Relaxed crystal structures

K2NaYF6 (Fm-3m), relaxed in r2SCAN:
{"group": "Fm-3m", "cell": {"a": 8.727}, "sites": [["K", "8c", 0.25, 0.25, 0.25], ["Na", "4a", 0, 0, 0], ["Y", "4b", 0.5, 0.5, 0.5], ["F", "24e", 0.2536, 0, 0]]}

LiYF4 (I41/a), relaxed in r2SCAN:
{"group": "I4_1/a", "origin": 1, "cell": {"a": 5.158, "c": 10.728}, "sites": [["Li", "4a", 0, 0, 0], ["Y", "4b", 0, 0, 0.5], ["F", "16f", 0.2806, 0.1636, 0.0809]]}

NaYMgF6 (P3), relaxed in r2SCAN:
{"group": "P3", "cell": {"a": 5.574, "c": 3.734}, "sites": [["Mg", "1a", 0, 0, 0.015], ["Y", "1b", "1/3", "2/3", 0.3279], ["Na", "1c", "2/3", "1/3", 0.7714], ["F", "3d", 0.3311, 0.2679, 0.3048], ["F", "3d", 0.6218, 0.711, 0.8211]]}

NaCaYF6 (Imm2), relaxed in r2SCAN:
{"group": "Imm2", "cell": {"a": 3.851, "b": 5.423, "c": 11.415}, "sites": [["Y", "2a", 0, 0, 0], ["Ca", "2a", 0, 0, 0.3251], ["Na", "2a", 0, 0, 0.6664], ["F", "4d", 0, 0.2386, 0.1579], ["F", "4d", 0, 0.2655, 0.4935], ["F", "4d", 0, 0.251, 0.8399]]}

YAlF6 (R-3), relaxed in r2SCAN:
{"group": "R-3", "cell": {"a": 5.423, "c": 13.799}, "sites": [["Al", "3a", 0, 0, 0], ["Y", "3b", 0, 0, 0.5], ["F", "18f", 0.2297, 0.2999, 0.0756]]}

Ca2YF7 (Immm), relaxed in r2SCAN:
{"group": "Immm", "cell": {"a": 3.816, "b": 5.739, "c": 11.325}, "sites": [["Y", "2a", 0, 0, 0], ["Ca", "4i", 0, 0, 0.3471], ["F", "8l", 0, 0.2213, 0.1712], ["F", "4h", 0, 0.29, 0.5], ["F", "2d", 0.5, 0, 0.5]]}

NaYBeF6 (P-6), relaxed in r2SCAN:
{"group": "P-6", "cell": {"a": 6.046, "c": 3.45}, "sites": [["Be", "1a", 0, 0, 0], ["Y", "1c", "1/3", "2/3", 0], ["Na", "1f", "2/3", "1/3", 0.5], ["F", "3j", 0.2548, 0.234, 0], ["F", "3k", 0.553, 0.6201, 0.5]]}

YMg2F7 (P-31m), relaxed in r2SCAN:
{"group": "P-31m", "cell": {"a": 5.365, "c": 4.472}, "sites": [["Y", "1a", 0, 0, 0], ["Mg", "2d", "1/3", "2/3", 0.5], ["F", "1b", 0, 0, 0.5], ["F", "6k", 0.3923, 0, 0.2442]]}

YSiF (Cmcm), relaxed in r2SCAN:
{"group": "Cmcm", "cell": {"a": 3.882, "b": 13.54, "c": 3.778}, "sites": [["Y", "4c", 0, 0.1372, 0.25], ["Si", "4c", 0, 0.4508, 0.25], ["F", "4c", 0, 0.744, 0.25]]}

NaYF4 (I41/amd), relaxed in r2SCAN:
{"group": "I4_1/amd", "origin": 1, "cell": {"a": 5.405, "c": 10.697}, "sites": [["Na", "4a", 0, 0, 0], ["Y", "4b", 0, 0, 0.5], ["F", "16f", 0.2672, 0.25, 0.125]]}

NaCaYF6 (P-6), relaxed in r2SCAN:
{"group": "P-6", "cell": {"a": 5.97, "c": 3.518}, "sites": [["Na", "1b", 0, 0, 0.5], ["Y", "1c", "1/3", "2/3", 0], ["Ca", "1f", "2/3", "1/3", 0.5], ["F", "3j", 0.3718, 0.301, 0], ["F", "3k", 0.5921, 0.6821, 0.5]]}

NaCaYF6 (P312), relaxed in r2SCAN:
{"group": "P312", "cell": {"a": 5.724, "c": 4.829}, "sites": [["Ca", "1a", 0, 0, 0], ["Y", "1d", "1/3", "2/3", 0.5], ["Na", "1f", "2/3", "1/3", 0.5], ["F", "6l", 0.3237, 0.3392, 0.2614]]}
